Relaxed surfaces of UMoO6 (P-1)

Miller indices refer to the conventional cell with roughly a = 9.9 Å, b = 6.3 Å, c = 7.5 Å, alpha = 90.0°, beta = 100.8°, gamma = 96.1°. A slab's termination, or an adsorbate's site, needn't be the most stable one. Unless it was free, the lattice is the bulk crystal's, which may come from another functional.

A (100) slab (8 Mo, 48 O and 8 U atoms), relaxed in r2SCAN+rVV10:
64
Lattice="6.3452 0 0 0.0051 7.5597 0 0 0 33.0414" pbc="T T F"
O 3.906 2.837 7.703
O 3.771 6.605 7.695
O 0.989 1.012 8.042
O 0.292 4.778 8.041
Mo 3.822 2.794 9.362
Mo 3.833 6.573 9.355
O 3.425 0.984 9.685
O 2.001 3.18 9.688
O 4.223 4.766 9.699
O 5.65 6.959 9.698
U 0.953 1.002 9.797
O 5.646 2.637 9.84
U 0.351 4.785 9.796
O 2.003 6.417 9.807
O 0.88 0.983 11.602
O 0.45 4.806 11.602
O 3.591 2.878 11.799
O 4.026 6.673 11.813
O 5.166 1.251 13.571
U 3.514 2.888 13.605
O 2.468 5.037 13.61
U 4.124 6.667 13.619
O 2.467 0.71 13.747
O 1.049 2.903 13.664
O 5.161 4.495 13.674
O 0.256 6.686 13.762
Mo 0.634 4.864 14.04
Mo 0.646 1.106 14.051
O 3.478 2.899 15.361
O 4.202 6.655 15.373
O 0.558 1.147 15.71
O 0.665 4.745 15.697
O 2.979 0.909 17.332
O 2.877 4.87 17.345
O 5.685 2.961 17.668
O 0.064 6.717 17.68
Mo 2.89 0.95 18.991
Mo 2.908 4.751 19.001
O 1.069 1.346 19.294
O 3.286 2.929 19.28
U 5.763 2.948 19.422
O 1.074 4.578 19.431
O 4.726 5.121 19.367
U 0.028 6.728 19.436
O 2.493 6.712 19.378
O 4.716 0.805 19.47
O 5.861 2.943 21.228
O 6.296 6.737 21.242
O 2.656 1.073 21.439
O 3.092 4.81 21.439
U 2.583 1.054 23.245
O 1.539 3.198 23.234
U 3.191 4.83 23.245
O 4.241 6.978 23.202
O 4.237 2.657 23.343
O 5.664 4.849 23.342
O 0.111 1.072 23.357
O 1.54 6.435 23.353
Mo 6.054 3.043 23.686
Mo 6.065 6.822 23.679
O 2.548 1.043 25
O 3.25 4.837 25
O 6.116 3.011 25.347
O 5.981 6.778 25.339

A (100) slab (12 Mo, 72 O and 12 U atoms), relaxed in r2SCAN+rVV10 with the first 36 atoms held:
96
Lattice="6.3452 0 0 0.0051 7.5597 0 0 0 42.6627" pbc="T T F"
O 0.551 1.141 15.71
O 0.656 4.749 15.704
O 2.986 0.915 17.331
O 2.886 4.866 17.337
O 5.676 2.953 17.663
O 0.054 6.723 17.677
Mo 2.891 0.952 18.99
Mo 2.908 4.753 18.995
O 1.067 1.345 19.287
O 3.284 2.93 19.281
U 5.762 2.949 19.417
O 1.072 4.576 19.412
O 4.725 5.119 19.366
U 0.027 6.725 19.432
O 2.491 6.711 19.367
O 4.714 0.804 19.478
O 5.875 2.962 21.223
O 6.305 6.714 21.239
O 2.644 1.067 21.424
O 3.075 4.819 21.439
U 2.577 1.056 23.23
U 3.187 4.832 23.246
O 4.235 6.977 23.184
O 0.113 1.07 23.296
O 4.224 2.662 23.296
O 1.532 3.205 23.251
O 5.665 4.851 23.381
O 1.537 6.436 23.375
Mo 6.041 3.028 23.668
Mo 6.058 6.829 23.673
O 2.55 1.058 24.986
O 3.274 4.827 25
O 6.063 2.915 25.325
O 5.964 6.866 25.331
O 1.948 3.032 26.959
O 2.053 6.64 26.953
O 3.901 2.837 7.704
O 3.766 6.604 7.696
O 0.985 1.011 8.042
O 0.288 4.779 8.044
Mo 3.817 2.794 9.364
Mo 3.829 6.572 9.357
O 3.421 0.984 9.686
O 1.997 3.18 9.69
O 4.219 4.766 9.701
O 5.646 6.959 9.7
U 0.95 1.002 9.798
O 5.642 2.637 9.841
U 0.347 4.785 9.799
O 1.998 6.416 9.809
O 0.876 0.984 11.603
O 0.447 4.804 11.604
O 3.585 2.88 11.801
O 4.019 6.671 11.815
O 5.161 1.25 13.571
U 3.509 2.888 13.607
O 2.463 5.037 13.617
U 4.12 6.667 13.62
O 2.463 0.709 13.748
O 1.044 2.903 13.67
O 5.157 4.494 13.678
O 0.251 6.685 13.763
Mo 0.629 4.864 14.047
Mo 0.641 1.105 14.051
O 3.475 2.896 15.362
O 4.199 6.657 15.375
O 4.75 1.124 27.288
O 5.474 4.885 27.301
Mo 1.975 2.917 28.616
Mo 1.962 6.676 28.611
O 2.353 1.096 28.9
O 0.141 7.072 28.915
U 4.829 1.114 29.042
O 0.141 2.744 29.045
O 3.792 3.287 28.985
O 1.56 4.878 28.993
U 5.44 4.893 29.056
O 3.788 6.531 29.092
O 4.93 1.11 30.848
O 5.364 4.901 30.862
O 2.157 2.977 31.058
O 1.728 6.797 31.059
O 3.307 5.144 32.821
O 0.605 1.365 32.854
U 2.257 2.996 32.864
U 1.654 6.779 32.865
O 3.303 0.822 32.963
O 4.73 3.015 32.962
O 0.607 4.601 32.973
O 5.528 6.797 32.977
Mo 5.12 1.208 33.306
Mo 5.132 4.987 33.299
O 2.316 3.002 34.619
O 1.619 6.769 34.62
O 5.183 1.177 34.966
O 5.048 4.943 34.958
